Relaxed surfaces of Mn2Co2Ni2SnGe (Pmmm)

Miller indices refer to the conventional cell with roughly a = 4.1 Å, b = 4.1 Å, c = 6.1 Å. A slab's termination, or an adsorbate's site, needn't be the most stable one. Unless it was free, the lattice is the bulk crystal's, which may come from another functional.

A (112) slab (10 Co, 5 Ge, 10 Mn, 10 Ni and 5 Sn atoms, net moment 54.9 μB), relaxed in r2SCAN:
40
Lattice="5.7599 0 0 -0.0135 8.4124 0 0 0 22.8394" pbc="T T F"
Sn 5.743 2.342 6.949
Mn 2.855 2.317 7.208
Mn 2.894 6.522 7.151
Co 1.307 0.133 7.29
Ni 4.459 0.087 7.282
Ge 5.748 6.452 7.271
Co 4.336 4.44 7.385
Ni 1.421 4.465 7.394
Sn 2.883 0.304 9.287
Ge 2.879 4.471 9.313
Ni 1.466 6.503 9.258
Co 4.3 6.541 9.29
Mn 0.01 0.312 9.38
Co 1.403 2.445 9.371
Ni 4.354 2.462 9.373
Mn -0.005 4.498 9.363
Ni 4.305 4.521 11.347
Ge 0.007 2.497 11.42
Mn 2.887 2.497 11.42
Co 1.47 4.542 11.361
Sn 0 6.703 11.42
Mn 2.88 6.703 11.42
Ni 1.468 0.473 11.492
Co 4.303 0.451 11.478
Mn 0.018 0.496 13.477
Ge 2.894 0.523 13.527
Ni 1.419 2.531 13.467
Co 4.37 2.548 13.469
Mn 0.003 4.681 13.46
Co 1.46 6.865 13.549
Sn 2.89 4.689 13.552
Ni 4.294 6.903 13.582
Ni 4.352 0.529 15.445
Co 1.437 0.554 15.454
Co 4.467 4.86 15.549
Mn 2.918 2.676 15.631
Ni 1.314 4.907 15.558
Ge 0.012 6.954 15.569
Mn 2.866 6.884 15.688
Sn 0.03 2.652 15.89

A (010) slab (6 Co, 3 Ge, 6 Mn, 6 Ni and 3 Sn atoms, net moment 33.4 μB), relaxed in r2SCAN with the first 8 atoms held:
24
Lattice="4.0681 0 0 0 6.1312 0 0 0 24.474" pbc="T T F"
Ge 2.034 0 11.218
Co 0 1.445 11.218
Mn 2.034 3.066 11.218
Co 0 4.686 11.218
Mn 0 0 13.256
Ni 2.034 1.413 13.256
Sn 0 3.066 13.256
Ni 2.034 4.718 13.256
Co 0 1.389 7.139
Mn 2.034 3.066 7.082
Co 0 4.743 7.139
Ge 2.034 0 7.158
Sn 0 3.066 9.131
Mn 0 0 9.19
Ni 2.034 1.427 9.203
Ni 2.034 4.704 9.203
Mn 2.034 3.066 15.246
Ge 2.034 0 15.304
Co 0 1.467 15.307
Co 0 4.665 15.307
Ni 2.034 1.535 17.139
Ni 2.034 4.596 17.139
Mn 0 0 17.365
Sn 0 3.066 17.559

A (100) slab (6 Co, 3 Ge, 6 Mn, 6 Ni and 3 Sn atoms, net moment 33.1 μB), relaxed in r2SCAN with the first 8 atoms held:
24
Lattice="4.0776 0 0 0 6.1312 0 0 0 24.4502" pbc="T T F"
Ge 2.039 0 11.208
Ni 0 1.413 11.208
Mn 2.039 3.066 11.208
Ni 0 4.718 11.208
Mn 0 0 13.242
Co 2.039 1.445 13.242
Sn 0 3.066 13.242
Co 2.039 4.686 13.242
Ge 2.039 0 7.101
Mn 2.039 3.066 7.065
Ni 0 1.309 7.214
Ni 0 4.823 7.214
Sn 0 3.066 9.114
Mn 0 0 9.215
Co 2.039 1.446 9.183
Co 2.039 4.686 9.183
Ge 2.039 0 15.268
Ni 0 1.448 15.28
Mn 2.039 3.066 15.262
Ni 0 4.683 15.28
Co 2.039 1.484 17.175
Co 2.039 4.647 17.175
Mn 0 0 17.338
Sn 0 3.066 17.52

A (001) slab (4 Co, 2 Ge, 4 Mn, 4 Ni and 2 Sn atoms, net moment 21.7 μB), relaxed in r2SCAN with the first 8 atoms held:
16
Lattice="4.0681 0 0 0 4.0776 0 0 0 24.9215" pbc="T T F"
Mn 0 0 10.206
Ge 2.034 2.039 10.206
Ni 2.034 0 11.619
Co 0 2.039 11.65
Sn 0 0 13.271
Mn 2.034 2.039 13.271
Ni 2.034 0 14.923
Co 0 2.039 14.892
Sn 0 0 7.032
Mn 2.034 2.039 7.247
Ni 2.034 0 8.776
Co 0 2.039 8.766
Mn 0 0 16.357
Ge 2.034 2.039 16.388
Ni 2.034 0 17.676
Co 0 2.039 17.708

A (112) slab with C added as an adsorbate (1 C, 8 Co, 4 Ge, 8 Mn, 8 Ni and 4 Sn atoms, net moment 39.1 μB), relaxed in RPBE with the first 16 atoms held:
33
Lattice="5.8148 0 0 -0.0014 8.5711 0 0 0 20.8699" pbc="T T F"
Sn 5.797 2.422 5.682
Mn 2.924 6.685 5.914
Mn 2.884 2.416 5.991
Ge 5.804 6.632 5.957
Co 1.302 0.163 6.091
Ni 4.464 0.157 6.057
Ni 1.434 4.589 6.188
Co 4.405 4.605 6.208
Ni 1.46 6.669 8.015
Sn 2.893 0.365 8.114
Ni 4.418 2.548 8.123
Ge 2.921 4.62 8.134
Co 4.361 6.719 8.062
Mn 0.009 0.365 8.171
Co 1.387 2.563 8.151
Mn 5.799 4.648 8.202
Ge 5.8 2.647 10.221
Mn 2.922 2.652 10.189
Co 1.495 4.737 10.234
Ni 4.344 4.732 10.243
Sn 0.019 6.937 10.222
Mn 2.933 6.896 10.201
Co 4.356 0.556 10.343
Ni 1.456 0.616 10.388
Co 4.372 2.724 12.181
Ni 1.392 2.75 12.193
Co 1.645 7.18 12.303
Ge 2.891 0.776 12.439
Mn 5.807 0.592 12.534
Mn 5.813 5.034 12.471
Ni 4.103 7.22 12.463
Sn 2.911 4.866 12.614
C 0.012 7.103 12.937

A (112) slab with O added as an adsorbate (8 Co, 4 Ge, 8 Mn, 8 Ni, 1 O and 4 Sn atoms, net moment 39.5 μB), relaxed in RPBE with the first 16 atoms held:
33
Lattice="5.8148 0 0 -0.0014 8.5711 0 0 0 20.8699" pbc="T T F"
Sn 5.797 2.422 5.682
Mn 2.924 6.685 5.914
Mn 2.884 2.416 5.991
Ge 5.804 6.632 5.957
Co 1.302 0.163 6.091
Ni 4.464 0.157 6.057
Ni 1.434 4.589 6.188
Co 4.405 4.605 6.208
Ni 1.46 6.669 8.015
Sn 2.893 0.365 8.114
Ni 4.418 2.548 8.123
Ge 2.921 4.62 8.134
Co 4.361 6.719 8.062
Mn 0.009 0.365 8.171
Co 1.387 2.563 8.151
Mn 5.799 4.648 8.202
Mn 2.926 2.651 10.175
Ge 5.803 2.667 10.228
Co 1.508 4.74 10.221
Ni 4.324 4.751 10.246
Sn 0.021 6.925 10.229
Mn 2.912 6.93 10.233
Co 4.379 0.568 10.326
Ni 1.437 0.624 10.376
Co 4.355 2.738 12.169
Ni 1.428 2.756 12.185
Co 1.634 7.214 12.339
Ge 2.918 0.772 12.382
Mn 0.009 4.918 12.427
Ni 4.174 7.204 12.404
Mn 5.805 0.628 12.53
Sn 2.915 4.899 12.642
O 0.029 7.484 13.333

A (112) slab with O added as an adsorbate (8 Co, 4 Ge, 8 Mn, 8 Ni, 1 O and 4 Sn atoms, net moment 37.5 μB), relaxed in RPBE with the first 16 atoms held:
33
Lattice="5.8148 0 0 -0.0014 8.5711 0 0 0 20.8699" pbc="T T F"
Sn 5.797 2.422 5.682
Mn 2.924 6.685 5.914
Mn 2.884 2.416 5.991
Ge 5.804 6.632 5.957
Co 1.302 0.163 6.091
Ni 4.464 0.157 6.057
Ni 1.434 4.589 6.188
Co 4.405 4.605 6.208
Ni 1.46 6.669 8.015
Sn 2.893 0.365 8.114
Ni 4.418 2.548 8.123
Ge 2.921 4.62 8.134
Co 4.361 6.719 8.062
Mn 0.009 0.365 8.171
Co 1.387 2.563 8.151
Mn 5.799 4.648 8.202
Mn 2.908 2.646 10.21
Ge 5.792 2.676 10.187
Co 1.506 4.706 10.238
Sn 0.018 6.926 10.245
Mn 2.898 6.914 10.191
Co 4.378 0.577 10.332
Ni 4.322 4.733 10.273
Ni 1.417 0.63 10.361
Ni 1.409 2.677 12.222
Ge 2.907 0.583 12.333
Co 4.411 2.6 12.257
Co 1.604 7.061 12.288
Ni 4.274 7.069 12.312
Mn 0.045 4.961 12.433
Mn 0.028 0.498 12.534
Sn 2.936 4.799 12.661
O 5.787 2.11 13.44

A (112) slab with O added as an adsorbate (8 Co, 4 Ge, 8 Mn, 8 Ni, 1 O and 4 Sn atoms, net moment 40 μB), relaxed in RPBE with the first 16 atoms held:
33
Lattice="5.8148 0 0 -0.0014 8.5711 0 0 0 20.8699" pbc="T T F"
Sn 5.797 2.422 5.682
Mn 2.924 6.685 5.914
Mn 2.884 2.416 5.991
Ge 5.804 6.632 5.957
Co 1.302 0.163 6.091
Ni 4.464 0.157 6.057
Ni 1.434 4.589 6.188
Co 4.405 4.605 6.208
Ni 1.46 6.669 8.015
Sn 2.893 0.365 8.114
Ni 4.418 2.548 8.123
Ge 2.921 4.62 8.134
Co 4.361 6.719 8.062
Mn 0.009 0.365 8.171
Co 1.387 2.563 8.151
Mn 5.799 4.648 8.202
Mn 2.923 2.642 10.206
Ge 5.802 2.649 10.211
Co 1.496 4.729 10.239
Sn 0.023 6.922 10.21
Mn 2.913 6.907 10.191
Co 4.374 0.547 10.326
Ni 4.346 4.738 10.268
Ni 1.433 0.608 10.385
Ni 1.361 2.708 12.203
Co 4.42 2.676 12.182
Co 1.689 7.142 12.287
Ni 4.126 7.15 12.35
Ge 2.916 0.751 12.396
Mn 0.002 0.486 12.603
Sn 2.923 4.791 12.617
Mn 0.033 5.079 12.576
O 0.027 7.084 13.272

A (112) slab (8 Co, 4 Ge, 8 Mn, 8 Ni and 4 Sn atoms, net moment 40.2 μB), relaxed in RPBE with the first 16 atoms held:
32
Lattice="5.8148 0 0 -0.0014 8.5711 0 0 0 20.8699" pbc="T T F"
Sn 5.797 2.422 5.682
Mn 2.924 6.685 5.914
Mn 2.884 2.416 5.991
Ge 5.804 6.632 5.957
Co 1.302 0.163 6.091
Ni 4.464 0.157 6.057
Ni 1.434 4.589 6.188
Co 4.405 4.605 6.208
Ni 1.46 6.669 8.015
Sn 2.893 0.365 8.114
Ni 4.418 2.548 8.123
Ge 2.921 4.62 8.134
Co 4.361 6.719 8.062
Mn 0.009 0.365 8.171
Co 1.387 2.563 8.151
Mn 5.799 4.648 8.202
Mn 2.924 2.643 10.165
Ge 5.803 2.674 10.239
Co 1.52 4.727 10.222
Mn 2.897 6.925 10.198
Co 4.366 0.572 10.307
Ni 4.306 4.744 10.252
Sn 0.016 6.925 10.254
Ni 1.443 0.627 10.358
Ni 1.481 2.712 12.183
Co 4.309 2.696 12.161
Co 1.608 7.142 12.276
Ni 4.256 7.141 12.306
Ge 2.921 0.669 12.41
Mn 0.022 4.882 12.38
Mn 5.794 0.615 12.457
Sn 2.926 4.883 12.689
